Relaxed structures: In0.5Al0.5As/GaAs0.625Sb0.375 on InP(001)

Each layer is strained to the substrate's lattice, and an alloy is one quasirandom cell.

A superlattice of the two layers (Al12As41Ga24In12Sb7), relaxed in r2SCAN:
96
Lattice="8.3226 0 0 0 8.3226 0 0 0 34.861" pbc="T T T"
Al 8.303 4.167 0.6
In 8.299 8.31 0.628
Al 4.18 0.079 0.669
Al 4.177 4.083 0.667
As 2.065 4.145 1.948
As 6.253 4.236 2.029
As 2.179 0.021 2.068
As 6.137 8.247 2.15
Al 6.207 6.206 3.545
In 2.1 2.121 3.617
In 6.227 2.116 3.611
In 2.121 6.206 3.577
As 8.208 6.239 4.974
As 0 2.078 5.15
As 4.284 6.127 5.093
As 4.166 2.189 5.229
Al 4.197 4.198 6.63
In 8.282 4.211 6.643
In 4.199 8.282 6.629
In 8.279 8.268 6.643
As 2.19 4.281 8.052
As 6.124 4.168 8.171
As 2.082 8.213 8.169
As 6.235 8.321 8.287
In 2.12 2.12 9.575
Al 6.207 2.116 9.583
Al 2.118 6.209 9.571
Al 6.208 6.212 9.579
As 0 6.123 10.876
As 8.214 2.195 10.99
As 4.164 6.24 10.998
As 4.277 2.082 11.115
Al 4.193 4.198 12.423
Al 8.288 4.198 12.411
Al 4.196 8.285 12.427
In 8.284 8.285 12.391
As 2.079 4.173 13.709
As 6.241 4.288 13.838
As 2.174 8.317 13.801
As 6.145 8.203 13.93
In 2.111 2.111 15.329
In 6.215 2.108 15.333
In 2.093 6.217 15.359
Al 6.229 6.219 15.391
As 8.234 6.23 16.845
As 0.002 2.092 16.874
As 4.249 6.217 16.879
As 4.162 2.103 16.955
Ga 8.309 0.008 18.203
Ga 8.309 4.152 18.244
Ga 4.175 8.305 18.249
Ga 4.176 4.179 18.305
As 6.262 0.009 19.609
As 2.059 4.166 19.638
As 2.062 8.315 19.577
As 6.266 4.151 19.669
Ga 2.072 2.053 20.998
Ga 6.254 2.054 21.031
Ga 1.999 6.266 20.974
Ga 6.326 6.266 20.981
As 0.009 2.048 22.402
As 4.156 2.032 22.4
As 0.003 6.281 22.416
Sb 4.16 6.267 22.464
Ga 0.004 4.159 23.709
Ga 4.159 4.025 23.821
Ga 0.003 0.013 23.867
Ga 4.16 0.112 23.972
As 2.047 0.046 25.319
As 6.277 0.047 25.316
Sb 2.046 4.13 25.33
Sb 6.278 4.128 25.326
Ga 2.078 6.355 26.739
Ga 6.246 6.354 26.739
Ga 1.968 1.981 26.853
Ga 6.355 1.981 26.853
As 0.001 2.03 28.332
Sb 4.161 2.029 28.318
Sb 0.002 6.277 28.323
Sb 4.16 6.292 28.322
Ga 0.002 4.048 29.764
Ga 4.159 4.151 29.838
Ga 0.002 0.099 29.85
Ga 4.159 0.007 29.959
As 2.062 4.117 31.189
As 6.261 4.123 31.176
As 2.043 0.035 31.277
As 6.279 0.031 31.265
Ga 1.983 6.213 32.542
Ga 6.337 6.213 32.535
Ga 2.087 2.102 32.681
Ga 6.236 2.103 32.65
As 8.304 2.173 34.021
As 8.319 6.142 33.982
Sb 4.163 6.237 34.008
As 4.181 2.086 34.082
